Relaxed structures from a DFT study of Hf on In's site next to a vacancy of In in InGaZnO4 (P2/m)

They can include metastable forms and reference structures, such as a clean host or a free molecule. Learned potentials proposed many of the starting structures, and made any amorphous part.

A periodic cell (Ga24HfIn22O96Zn24, charge -1, net moment 1 μB), relaxed in HSE06:
167
Lattice="-9.4983 3.2922 -8.6329 -2.0037 -9.8765 8.6329 -7.7547 6.5843 8.6329" pbc="T T T"
O -11.444 4.933 -5.448
O -8.602 3.293 -5.322
In -10.499 0.007 -4.3
In -7.627 1.654 -4.305
In -10.502 3.315 -4.305
O -6.638 0.005 -3.317
O -12.407 3.296 -3.305
O -9.544 -1.642 -3.185
O -9.553 1.655 -3.187
Zn -12.453 0 -1.301
Zn -6.688 0 -1.33
Ga -3.802 1.629 -1.254
Zn -12.447 3.296 -1.309
Zn -6.705 3.295 -1.326
Ga -9.558 4.953 -1.273
Zn -12.437 6.588 -1.337
Ga -15.284 8.232 -1.265
Ga -9.547 -1.646 -1.236
Ga -9.552 1.648 -1.236
O -10.444 -3.308 -1.072
O -10.466 -0.002 -1.059
O -10.459 3.307 -1.06
O -4.71 -0.021 -1.049
O -13.468 1.651 -0.952
O -7.7 -1.638 -0.928
O -7.702 1.64 -0.949
O -13.464 4.953 -0.935
O -9.538 -4.952 0.919
O -9.548 -1.655 0.894
O -3.781 -1.64 0.946
O -3.785 1.637 0.914
O -9.548 1.65 0.874
O -15.289 4.95 0.93
O -15.29 8.233 0.932
O -12.533 -3.31 0.967
O -12.562 -0.004 1.018
O -1.034 -0.004 1.025
O -12.532 3.297 1.001
O -6.807 3.282 1.042
O -9.54 4.928 0.956
O -6.803 -3.279 1.068
O -6.8 0.01 1.068
O -12.547 6.584 1.066
Zn -10.56 -6.586 1.328
Ga -7.703 -4.929 1.26
Zn -10.565 -3.302 1.299
Zn -4.813 -3.282 1.329
Ga -13.471 -1.659 1.253
Ga -7.718 -1.634 1.266
Ga -1.947 -1.642 1.267
Zn -10.594 -0.007 1.32
Zn -4.811 -0.002 1.327
Ga -13.462 1.646 1.282
Ga -7.723 1.644 1.26
Zn -10.565 3.29 1.293
Ga -13.447 4.933 1.255
Zn -16.305 6.592 1.34
O -13.587 -1.82 3.103
O -13.561 1.801 3.142
O -7.703 -4.944 3.192
O -7.713 -1.631 3.212
O -1.95 -1.635 3.208
O -10.325 0.073 3.23
O -7.771 1.663 3.212
O -13.442 4.93 3.196
O -7.701 4.925 3.207
O -13.452 8.237 3.196
O -10.604 -3.298 3.268
O -4.859 -3.289 3.323
O -4.863 0 3.315
O -10.564 3.223 3.294
O -4.891 3.245 3.28
O -16.375 3.332 3.302
O -16.35 6.591 3.326
O -10.594 6.569 3.31
In -15.357 -1.691 4.204
In -15.355 1.68 4.22
In -6.757 -6.585 4.333
In -9.649 -4.918 4.31
In -3.879 -4.937 4.337
In -6.763 -3.286 4.319
In -12.505 -3.188 4.306
In -9.692 -1.63 4.315
In -3.883 -1.642 4.332
In -6.766 0.002 4.321
Hf -9.723 1.585 4.337
In -3.865 1.644 4.309
In -12.515 3.206 4.319
In -6.752 3.285 4.323
In -15.367 4.94 4.324
In -9.63 4.922 4.314
In -12.499 6.564 4.3
O -8.663 -6.569 5.318
O -2.898 -6.593 5.328
O -14.422 -3.293 5.323
O -8.652 -3.284 5.305
O -2.905 -3.289 5.329
O -8.657 3.24 5.307
O -14.412 3.289 5.34
O -5.809 -8.249 5.432
O -11.567 -4.927 5.43
O -5.816 -4.939 5.443
O -5.821 -1.635 5.444
O -8.67 0.077 5.369
O -17.265 1.635 5.423
O -5.811 1.64 5.436
O -11.556 4.908 5.418
O -11.417 -1.823 5.506
O -14.591 -0.009 5.454
O -11.33 1.83 5.533
Zn -2.945 -6.595 7.328
Zn -8.708 -3.285 7.282
Ga -11.525 -1.657 7.348
Zn -14.447 3.298 7.315
Zn -8.688 3.289 7.303
Zn -8.691 6.571 7.312
Ga -5.817 -4.944 7.395
Ga -5.808 -1.646 7.397
Zn -8.682 0.002 7.36
Ga -17.285 1.638 7.369
Ga -11.522 1.66 7.41
Ga -5.8 1.654 7.383
Ga -11.555 4.921 7.366
Zn -14.384 0 7.47
O -6.727 -6.606 7.57
O -6.733 -3.29 7.568
O -18.202 -0.006 7.565
O -12.419 0.005 7.588
O -6.708 0.013 7.593
O -12.475 3.294 7.634
O -6.708 3.304 7.57
O -3.968 -8.254 7.671
O -9.722 -4.928 7.702
O -3.973 -4.945 7.678
O -12.476 -3.294 7.65
O -15.453 -1.642 7.72
O -15.448 1.644 7.721
O -9.717 4.921 7.687
O -9.685 -1.642 7.769
O -9.677 1.653 7.789
O -5.828 -4.945 9.502
O -5.811 -1.652 9.528
O -11.54 -1.642 9.599
O -11.542 1.654 9.589
O -8.799 -3.308 9.71
O -14.529 0.001 9.677
O -8.785 0 9.716
O -8.781 3.311 9.707
Ga -3.948 -8.23 9.889
Zn -6.822 -6.599 9.927
Ga -9.711 -4.945 9.886
Zn -12.56 -3.292 9.937
Zn -6.823 -3.297 9.926
Ga -15.457 -1.653 9.894
Ga -9.698 -1.65 9.884
Zn -6.804 0.006 9.95
Ga -9.691 1.655 9.893
Zn -12.533 0 9.987
O -9.693 -1.652 11.841
O -9.707 1.655 11.841
O -6.838 -3.296 11.928
O -12.608 -0.002 11.966
In -8.738 -3.297 12.948
In -11.626 -1.659 12.956
In -8.754 0.004 12.962
O -10.645 -3.314 13.952
O -7.773 -4.943 14.053

A periodic cell (Ga24HfIn22O96Zn24, charge -2), relaxed in HSE06:
167
Lattice="-9.4983 3.2922 -8.6329 -2.0037 -9.8765 8.6329 -7.7547 6.5843 8.6329" pbc="T T T"
O -11.426 4.953 -5.447
O -8.604 3.307 -5.32
In -10.513 0.011 -4.327
In -7.632 1.658 -4.311
In -10.52 3.3 -4.318
O -6.654 0.005 -3.312
O -12.368 3.296 -3.26
O -9.564 -1.646 -3.207
O -9.552 1.656 -3.193
Zn -12.465 0.02 -1.364
Ga -9.564 -1.646 -1.253
Zn -6.698 -0.005 -1.31
Zn -12.433 3.298 -1.303
Zn -6.698 3.298 -1.313
Ga -9.552 4.945 -1.259
Zn -12.448 6.571 -1.343
Ga -15.306 8.225 -1.254
Ga -3.8 1.646 -1.228
Ga -9.562 1.652 -1.248
O -10.469 -3.304 -1.075
O -10.486 0.004 -1.082
O -4.715 -0.006 -1.069
O -7.721 -1.65 -0.974
O -10.454 3.313 -1.035
O -7.715 1.648 -0.95
O -13.437 1.659 -0.843
O -13.439 4.936 -0.845
O -9.538 -4.924 0.929
O -3.789 -1.665 0.869
O -9.572 -1.64 0.855
O -9.572 1.639 0.861
O -3.785 1.651 0.87
O -12.542 -3.294 1.024
O -6.784 -3.301 0.964
O -6.82 -0.004 1.022
O -1.047 0.002 1.03
O -6.788 3.284 1.014
O -15.291 4.946 0.972
O -9.548 4.935 0.973
O -15.284 8.252 0.958
O -12.547 -0.014 1.07
O -12.525 3.295 1.108
O -12.535 6.602 1.08
Ga -13.453 -1.652 1.247
Ga -13.446 1.645 1.247
Ga -7.724 1.64 1.237
Zn -10.564 -6.57 1.327
Ga -7.698 -4.928 1.265
Zn -10.559 -3.282 1.334
Zn -4.816 -3.293 1.318
Ga -7.726 -1.656 1.273
Ga -1.963 -1.64 1.273
Zn -10.579 -0.005 1.276
Zn -10.554 3.284 1.346
Ga -13.446 4.945 1.251
Zn -16.313 6.597 1.318
Zn -4.832 -0.006 1.355
O -7.86 -1.842 3.11
O -7.932 1.821 3.112
O -7.695 -4.94 3.192
O -13.447 -1.646 3.193
O -1.929 -1.645 3.192
O -4.608 0.004 3.229
O -13.441 1.636 3.21
O -13.446 4.944 3.209
O -7.704 4.893 3.229
O -13.448 8.246 3.207
O -10.617 -3.28 3.312
O -4.86 -3.301 3.279
O -10.588 0.072 3.271
O -10.593 3.238 3.347
O -16.357 3.29 3.317
O -4.859 3.297 3.286
O -16.356 6.592 3.314
O -10.599 6.575 3.329
In -6.757 -6.558 4.337
In -9.617 -4.918 4.307
In -3.9 -4.913 4.313
In -12.506 -3.297 4.312
In -6.752 -3.179 4.319
In -15.39 -1.672 4.317
In -9.573 -1.636 4.311
In -3.95 -1.6 4.333
In -12.496 -0.009 4.312
In -15.383 1.635 4.311
Hf -9.535 1.581 4.307
In -3.941 1.602 4.337
In -6.736 3.193 4.327
In -12.506 3.29 4.324
In -15.385 4.94 4.32
In -9.623 4.921 4.332
In -12.504 6.591 4.331
O -8.664 -6.574 5.327
O -2.91 -6.571 5.313
O -14.394 -3.3 5.314
O -2.9 -3.282 5.298
O -14.401 -0.013 5.317
O -14.407 3.282 5.32
O -5.808 -8.227 5.447
O -11.545 -4.932 5.441
O -5.818 -4.934 5.442
O -8.659 -3.302 5.356
O -11.548 -1.643 5.423
O -8.937 0.059 5.409
O -17.317 1.635 5.426
O -11.492 1.652 5.42
O -8.692 3.214 5.354
O -11.546 4.931 5.438
O -5.663 -1.862 5.548
O -5.676 1.855 5.54
Zn -2.951 -6.574 7.305
Zn -8.696 -3.303 7.324
Zn -14.448 -0.012 7.308
Zn -8.661 -0.014 7.318
Zn -14.452 3.284 7.324
Zn -8.692 6.586 7.315
Ga -5.814 -4.927 7.373
Ga -5.788 -1.657 7.376
Ga -11.544 -1.645 7.368
Ga -17.31 1.643 7.372
Ga -11.538 1.637 7.376
Ga -5.789 1.658 7.376
Zn -8.692 3.289 7.352
Ga -11.551 4.932 7.401
O -12.456 3.272 7.545
O -6.719 -6.576 7.573
O -12.462 -3.287 7.593
O -18.214 -0.001 7.6
O -12.458 -0.004 7.56
O -6.693 0 7.627
O -3.952 -8.227 7.67
O -9.728 -4.936 7.723
O -3.97 -4.922 7.694
O -6.737 -3.303 7.682
O -15.468 -1.661 7.704
O -9.714 -1.662 7.747
O -15.476 1.626 7.672
O -6.73 3.31 7.668
O -9.702 4.94 7.674
O -9.708 1.642 7.756
O -5.786 -4.958 9.576
O -5.792 -1.651 9.612
O -11.56 -1.64 9.576
O -11.561 1.636 9.557
O -8.813 -3.313 9.728
O -14.545 0.006 9.662
O -8.796 -0.011 9.697
O -8.807 3.301 9.689
Ga -3.962 -8.23 9.897
Zn -6.814 -6.597 9.95
Ga -9.711 -4.962 9.91
Zn -6.813 -3.306 9.943
Ga -9.714 -1.656 9.88
Ga -15.453 -1.637 9.896
Zn -6.807 0 9.947
Ga -9.713 1.642 9.87
Zn -12.564 -3.289 9.97
Zn -12.571 0.002 9.973
O -9.717 -1.655 11.832
O -9.715 1.643 11.814
O -6.855 -3.307 11.944
O -12.614 -0.003 11.954
In -8.758 -3.316 12.939
In -8.767 0.001 12.939
In -11.637 -1.645 12.965
O -10.654 -3.304 13.954
O -7.823 -4.936 14.079

A periodic cell (Ga24HfIn22O96Zn24, charge -1, net moment 1 μB), relaxed in DD-r2SCAN (24.7% exact exchange):
167
Lattice="-9.4467 3.2725 -8.5453 -1.9887 -9.8174 8.5453 -7.7065 6.545 8.5453" pbc="T T T"
O -11.381 4.905 -5.397
O -8.557 3.272 -5.273
In -10.442 0.008 -4.26
In -7.587 1.644 -4.263
In -10.445 3.296 -4.264
O -6.604 0.005 -3.28
O -12.339 3.276 -3.271
O -9.492 -1.631 -3.153
O -9.502 1.645 -3.155
Zn -12.383 0 -1.284
Zn -6.65 -0.001 -1.308
Zn -12.376 3.277 -1.292
Zn -6.668 3.276 -1.305
Ga -9.508 4.923 -1.253
Zn -12.367 6.549 -1.316
Ga -9.496 -1.637 -1.221
Ga -9.502 1.638 -1.222
Ga -3.784 1.619 -1.237
Ga -15.198 8.183 -1.247
O -10.385 -3.289 -1.062
O -10.408 -0.002 -1.048
O -4.686 -0.02 -1.035
O -10.401 3.287 -1.048
O -7.66 -1.629 -0.92
O -13.395 1.642 -0.945
O -7.663 1.63 -0.941
O -13.39 4.924 -0.928
O -9.483 -4.922 0.907
O -9.495 -1.645 0.884
O -3.761 -1.63 0.934
O -9.495 1.64 0.866
O -3.764 1.627 0.904
O -15.201 4.92 0.919
O -9.485 4.898 0.945
O -15.202 8.184 0.92
O -12.462 -3.289 0.951
O -12.492 -0.005 0.996
O -1.03 -0.003 1.01
O -12.461 3.277 0.985
O -6.77 3.262 1.025
O -6.766 -3.26 1.052
O -6.763 0.01 1.05
O -12.477 6.544 1.051
Ga -7.659 -4.901 1.24
Ga -13.392 -1.649 1.229
Ga -7.674 -1.625 1.244
Ga -1.936 -1.632 1.244
Ga -7.679 1.634 1.237
Ga -13.369 4.902 1.235
Zn -10.502 -6.547 1.305
Zn -10.507 -3.283 1.276
Zn -4.789 -3.262 1.306
Zn -10.538 -0.007 1.293
Zn -4.787 -0.002 1.302
Ga -13.383 1.635 1.257
Zn -10.508 3.27 1.271
Zn -16.214 6.552 1.316
O -13.506 -1.807 3.066
O -13.481 1.789 3.103
O -7.659 -4.915 3.156
O -10.543 -3.281 3.23
O -7.67 -1.622 3.173
O -1.94 -1.625 3.169
O -10.272 0.068 3.191
O -7.724 1.652 3.174
O -4.864 3.224 3.241
O -13.365 4.898 3.159
O -7.656 4.895 3.171
O -13.375 8.187 3.161
O -4.831 -3.27 3.284
O -4.836 0 3.275
O -10.506 3.209 3.256
O -16.282 3.312 3.263
O -10.534 6.53 3.272
O -16.256 6.551 3.286
In -15.268 -1.682 4.157
In -15.266 1.67 4.171
In -6.719 -6.547 4.286
In -9.594 -4.89 4.266
In -3.857 -4.907 4.292
In -6.725 -3.266 4.272
In -12.433 -3.17 4.261
In -9.637 -1.622 4.27
In -3.861 -1.633 4.285
In -6.727 0.002 4.272
Hf -9.669 1.575 4.29
In -3.843 1.634 4.263
In -12.445 3.187 4.275
In -6.714 3.266 4.279
In -15.279 4.911 4.279
In -9.575 4.893 4.27
In -12.428 6.524 4.256
O -2.881 -6.554 5.276
O -8.613 -6.53 5.267
O -14.34 -3.273 5.271
O -8.603 -3.264 5.254
O -2.888 -3.269 5.276
O -8.618 0.071 5.314
O -8.607 3.223 5.257
O -14.332 3.268 5.288
O -5.776 -8.2 5.379
O -11.501 -4.896 5.377
O -5.783 -4.91 5.388
O -5.787 -1.626 5.388
O -14.5 -0.009 5.397
O -17.162 1.624 5.369
O -5.778 1.63 5.381
O -11.491 4.879 5.367
O -11.354 -1.811 5.456
O -11.274 1.818 5.479
Zn -8.655 -3.266 7.216
Zn -14.362 3.276 7.248
Zn -8.634 3.269 7.238
Zn -8.637 6.531 7.245
Zn -2.924 -6.556 7.258
Ga -5.786 -4.914 7.321
Ga -11.459 -1.647 7.285
Ga -5.777 -1.636 7.323
Zn -8.631 0.001 7.29
Ga -17.185 1.627 7.299
Ga -5.768 1.644 7.312
Ga -11.457 1.65 7.343
Ga -11.49 4.892 7.299
Zn -14.295 -0.001 7.399
O -6.687 -6.567 7.494
O -6.693 -3.271 7.492
O -18.096 -0.006 7.489
O -12.346 0.006 7.52
O -6.669 0.012 7.517
O -6.667 3.284 7.496
O -3.946 -8.205 7.591
O -9.667 -4.899 7.622
O -3.952 -4.916 7.595
O -12.405 -3.274 7.576
O -15.362 -1.63 7.641
O -15.357 1.63 7.641
O -12.403 3.274 7.56
O -9.661 4.892 7.609
O -9.628 -1.632 7.689
O -9.622 1.642 7.705
O -5.791 -4.916 9.406
O -5.776 -1.642 9.43
O -11.469 -1.634 9.5
O -11.471 1.645 9.493
O -8.746 -3.289 9.607
O -14.442 0 9.581
O -8.732 0 9.614
O -8.728 3.291 9.602
Ga -3.922 -8.18 9.779
Zn -6.783 -6.56 9.816
Ga -9.651 -4.916 9.779
Zn -12.489 -3.273 9.83
Zn -6.782 -3.278 9.817
Ga -15.364 -1.643 9.786
Ga -9.637 -1.641 9.779
Zn -6.765 0.006 9.839
Ga -9.631 1.645 9.788
Zn -12.459 0 9.876
O -9.634 -1.643 11.718
O -9.647 1.645 11.718
O -6.796 -3.277 11.802
O -12.531 -0.003 11.841
In -8.684 -3.279 12.816
In -11.555 -1.649 12.824
In -8.699 0.003 12.83
O -10.58 -3.295 13.813
O -7.721 -4.914 13.913

A periodic cell (Ga24HfIn22O96Zn24, charge -2), relaxed in DD-r2SCAN (24.7% exact exchange):
167
Lattice="-9.4467 3.2725 -8.5453 -1.9887 -9.8174 8.5453 -7.7065 6.545 8.5453" pbc="T T T"
O -11.36 4.922 -5.396
O -8.554 3.286 -5.272
In -10.452 0.01 -4.284
In -7.586 1.646 -4.27
In -10.458 3.279 -4.277
O -6.614 0.004 -3.277
O -9.508 -1.638 -3.173
O -9.496 1.645 -3.161
O -12.294 3.274 -3.225
Zn -12.39 0.019 -1.342
Zn -6.656 -0.006 -1.291
Zn -12.358 3.275 -1.283
Zn -6.654 3.277 -1.295
Zn -12.372 6.528 -1.319
Ga -9.509 -1.638 -1.238
Ga -9.507 1.64 -1.234
Ga -3.778 1.635 -1.214
Ga -9.495 4.912 -1.238
Ga -15.217 8.173 -1.234
O -10.407 -3.286 -1.063
O -10.423 0.002 -1.071
O -4.686 -0.007 -1.058
O -7.676 -1.642 -0.966
O -10.392 3.29 -1.02
O -7.671 1.638 -0.945
O -13.358 1.648 -0.835
O -13.358 4.903 -0.836
O -9.513 -1.633 0.845
O -9.478 -4.896 0.918
O -6.741 -3.283 0.948
O -3.764 -1.656 0.858
O -9.51 1.625 0.854
O -3.759 1.639 0.86
O -15.191 8.201 0.948
O -12.466 -3.277 1.009
O -6.778 -0.006 1
O -1.039 0.001 1.015
O -6.744 3.261 0.998
O -15.197 4.915 0.964
O -9.487 4.903 0.961
O -12.471 -0.016 1.055
O -12.449 3.273 1.096
O -12.458 6.56 1.065
Ga -7.648 -4.9 1.242
Ga -13.37 -1.644 1.228
Ga -7.675 -1.648 1.247
Ga -13.362 1.633 1.232
Ga -7.672 1.628 1.216
Ga -13.362 4.912 1.235
Zn -10.502 -6.533 1.303
Zn -10.497 -3.264 1.31
Zn -4.786 -3.275 1.294
Ga -1.949 -1.631 1.251
Zn -10.515 -0.008 1.255
Zn -4.805 -0.008 1.327
Zn -10.49 3.261 1.322
Zn -16.218 6.556 1.298
O -7.81 -1.833 3.071
O -7.872 1.807 3.077
O -7.645 -4.911 3.154
O -4.827 -3.284 3.24
O -13.364 -1.639 3.158
O -1.916 -1.636 3.155
O -4.579 0.003 3.188
O -10.524 0.064 3.235
O -13.358 1.623 3.177
O -4.823 3.277 3.249
O -13.363 4.912 3.175
O -7.653 4.862 3.191
O -13.365 8.195 3.17
O -10.552 -3.263 3.273
O -10.526 3.218 3.308
O -16.258 3.268 3.28
O -10.533 6.533 3.29
O -16.258 6.55 3.277
In -6.713 -6.519 4.291
In -9.557 -4.891 4.261
In -3.873 -4.885 4.27
In -12.429 -3.281 4.27
In -6.708 -3.162 4.273
In -15.296 -1.664 4.275
In -9.513 -1.631 4.266
In -3.923 -1.592 4.286
In -12.419 -0.013 4.27
In -15.289 1.623 4.267
Hf -9.473 1.568 4.265
In -3.913 1.591 4.292
In -6.69 3.172 4.282
In -12.428 3.268 4.28
In -15.291 4.909 4.276
In -9.561 4.89 4.286
In -12.427 6.55 4.285
O -2.88 -3.263 5.247
O -8.609 -6.537 5.274
O -2.889 -6.533 5.262
O -14.305 -3.283 5.266
O -8.604 -3.287 5.304
O -14.312 -0.016 5.268
O -8.634 3.198 5.302
O -14.318 3.261 5.268
O -5.77 -8.178 5.392
O -11.473 -4.906 5.39
O -5.78 -4.904 5.388
O -11.475 -1.638 5.373
O -8.874 0.05 5.359
O -17.213 1.623 5.374
O -11.423 1.638 5.369
O -11.474 4.901 5.384
O -5.627 -1.85 5.495
O -5.637 1.84 5.488
Zn -2.927 -6.536 7.239
Zn -14.356 -0.015 7.243
Zn -8.634 6.545 7.248
Ga -5.776 -4.898 7.304
Zn -8.637 -3.285 7.257
Ga -11.472 -1.638 7.301
Ga -5.751 -1.647 7.31
Zn -8.601 -0.017 7.255
Ga -17.206 1.631 7.304
Ga -11.466 1.624 7.309
Ga -5.751 1.644 7.312
Zn -14.36 3.262 7.254
Zn -8.634 3.267 7.285
Ga -11.48 4.901 7.328
O -6.674 -6.538 7.497
O -12.384 -3.27 7.522
O -18.103 -0.004 7.526
O -12.379 -0.007 7.488
O -12.377 3.251 7.469
O -3.926 -8.18 7.59
O -9.666 -4.908 7.645
O -3.942 -4.894 7.614
O -6.691 -3.284 7.606
O -15.374 -1.654 7.626
O -6.648 -0.002 7.559
O -15.381 1.614 7.593
O -6.685 3.287 7.594
O -9.642 4.908 7.595
O -9.652 -1.655 7.668
O -9.645 1.63 7.673
O -5.745 -4.931 9.477
O -11.484 -1.632 9.479
O -5.749 -1.644 9.517
O -11.485 1.625 9.458
O -8.755 -3.295 9.627
O -14.453 0.004 9.559
O -8.738 -0.013 9.596
O -8.751 3.279 9.588
Ga -3.932 -8.183 9.788
Zn -6.769 -6.56 9.84
Ga -9.644 -4.935 9.801
Zn -6.769 -3.289 9.836
Ga -15.355 -1.63 9.787
Ga -9.648 -1.648 9.774
Zn -6.762 -0.002 9.84
Ga -9.648 1.63 9.766
Zn -12.485 -3.272 9.858
Zn -12.493 0 9.861
O -9.652 -1.647 11.709
O -9.651 1.63 11.692
O -6.806 -3.289 11.821
O -12.532 -0.005 11.827
In -8.699 -3.299 12.807
In -11.561 -1.637 12.833
In -8.708 -0.002 12.808
O -10.583 -3.286 13.815
O -7.77 -4.91 13.94

A periodic cell (Ga24HfIn22O96Zn24, charge -1, net moment 1 μB), relaxed in r2SCAN:
167
Lattice="-9.5138 3.2959 -8.5977 -2.0024 -9.8877 8.5977 -7.7605 6.5918 8.5977" pbc="T T T"
O -11.46 4.946 -5.431
O -8.614 3.296 -5.326
In -10.514 0.007 -4.289
In -7.64 1.653 -4.301
In -10.519 3.322 -4.296
O -6.65 0.005 -3.302
O -12.425 3.305 -3.285
O -9.558 -1.643 -3.17
O -9.564 1.659 -3.178
Zn -12.472 -0.001 -1.296
Zn -6.696 0.006 -1.321
Zn -12.464 3.294 -1.3
Zn -6.708 3.299 -1.315
Ga -9.57 4.952 -1.259
Zn -12.447 6.58 -1.303
Ga -9.568 -1.642 -1.227
Ga -3.814 1.638 -1.242
Ga -9.567 1.651 -1.23
Ga -15.326 8.237 -1.249
O -10.475 -3.302 -1.051
O -10.49 0.003 -1.053
O -10.48 3.308 -1.054
O -4.722 -0.015 -1.041
O -13.484 1.651 -0.951
O -7.714 -1.629 -0.92
O -7.71 1.646 -0.946
O -13.486 4.947 -0.919
O -9.549 -4.95 0.904
O -9.566 -1.649 0.89
O -3.79 -1.633 0.934
O -9.56 1.651 0.867
O -3.799 1.654 0.91
O -15.315 4.936 0.936
O -9.552 4.925 0.943
O -15.307 8.238 0.917
O -12.551 -3.306 0.958
O -6.809 -3.282 1.034
O -12.577 -0.006 1.007
O -1.038 0.002 1.012
O -12.542 3.291 0.991
O -6.8 3.286 1.033
O -12.56 6.589 1.032
O -6.802 0.014 1.053
Ga -7.71 -4.934 1.237
Ga -13.494 -1.657 1.246
Ga -7.728 -1.629 1.243
Ga -1.948 -1.642 1.246
Ga -7.727 1.65 1.244
Ga -13.465 4.928 1.238
Zn -10.577 -6.593 1.294
Zn -10.585 -3.298 1.278
Zn -4.818 -3.282 1.305
Zn -10.615 -0.002 1.302
Zn -4.818 0.007 1.308
Ga -13.483 1.641 1.272
Zn -10.58 3.288 1.282
Zn -16.328 6.589 1.313
O -13.615 -1.823 3.093
O -13.587 1.806 3.127
O -7.705 -4.957 3.158
O -10.618 -3.3 3.241
O -7.722 -1.634 3.186
O -1.953 -1.635 3.184
O -10.348 0.077 3.208
O -7.782 1.667 3.193
O -13.451 4.933 3.172
O -7.719 4.93 3.183
O -13.46 8.252 3.163
O -4.865 -3.289 3.287
O -4.866 0.012 3.288
O -10.576 3.22 3.274
O -16.376 3.294 3.308
O -4.877 3.289 3.29
O -16.367 6.59 3.293
O -10.611 6.57 3.275
In -6.762 -6.594 4.317
In -9.66 -4.925 4.283
In -3.883 -4.942 4.301
In -6.769 -3.288 4.298
In -12.521 -3.186 4.292
In -15.353 -1.638 4.287
In -9.701 -1.631 4.293
In -3.887 -1.638 4.308
In -6.771 0.007 4.298
In -15.352 1.63 4.296
Hf -9.738 1.583 4.321
In -3.867 1.663 4.292
In -12.531 3.202 4.305
In -6.758 3.293 4.302
In -15.384 4.932 4.3
In -9.641 4.922 4.297
In -12.513 6.568 4.282
O -8.676 -6.578 5.296
O -2.91 -6.6 5.305
O -14.425 -3.305 5.335
O -8.663 -3.291 5.285
O -2.91 -3.292 5.307
O -8.68 0.076 5.348
O -8.67 3.236 5.294
O -14.417 3.305 5.346
O -5.812 -8.26 5.407
O -11.576 -4.932 5.409
O -5.816 -4.945 5.413
O -5.824 -1.635 5.418
O -17.329 1.642 5.421
O -5.816 1.643 5.421
O -11.569 4.911 5.403
O -11.427 -1.819 5.494
O -14.598 -0.005 5.456
O -11.342 1.823 5.521
Zn -2.953 -6.596 7.296
Zn -8.714 -3.29 7.262
Ga -11.542 -1.656 7.334
Zn -8.685 -0.002 7.334
Ga -17.327 1.643 7.347
Zn -14.456 3.315 7.308
Zn -8.699 3.286 7.28
Ga -11.568 4.931 7.349
Zn -8.708 6.582 7.286
Ga -5.826 -4.947 7.367
Ga -5.817 -1.653 7.372
Zn -14.435 0 7.356
Ga -5.813 1.645 7.363
Ga -11.541 1.656 7.391
O -6.738 -6.609 7.525
O -6.746 -3.295 7.523
O -3.973 -8.258 7.645
O -3.976 -4.947 7.641
O -12.489 -3.303 7.633
O -18.241 -0.006 7.568
O -12.457 0.005 7.597
O -6.721 0.005 7.563
O -12.489 3.298 7.618
O -6.725 3.294 7.569
O -9.727 -4.937 7.67
O -15.473 -1.65 7.676
O -9.691 -1.642 7.736
O -15.47 1.651 7.674
O -9.723 4.925 7.658
O -9.687 1.646 7.758
O -5.836 -4.947 9.45
O -11.551 -1.651 9.548
O -5.819 -1.665 9.475
O -14.543 0.001 9.566
O -11.551 1.658 9.55
O -8.799 -3.315 9.654
O -8.778 -0.003 9.676
O -8.786 3.315 9.658
Ga -3.953 -8.233 9.837
Ga -9.714 -4.954 9.833
Ga -15.468 -1.655 9.836
Ga -9.699 -1.655 9.832
Ga -9.692 1.653 9.842
Zn -6.821 -6.589 9.915
Zn -12.571 -3.303 9.882
Zn -6.827 -3.304 9.902
Zn -12.551 -0.002 9.905
Zn -6.803 -0.017 9.932
O -9.71 -1.657 11.78
O -9.71 1.653 11.784
O -6.854 -3.3 11.876
O -12.627 -0.004 11.881
In -8.749 -3.304 12.892
In -11.638 -1.661 12.888
In -8.757 -0.004 12.905
O -10.664 -3.317 13.902
O -7.82 -4.955 14.02
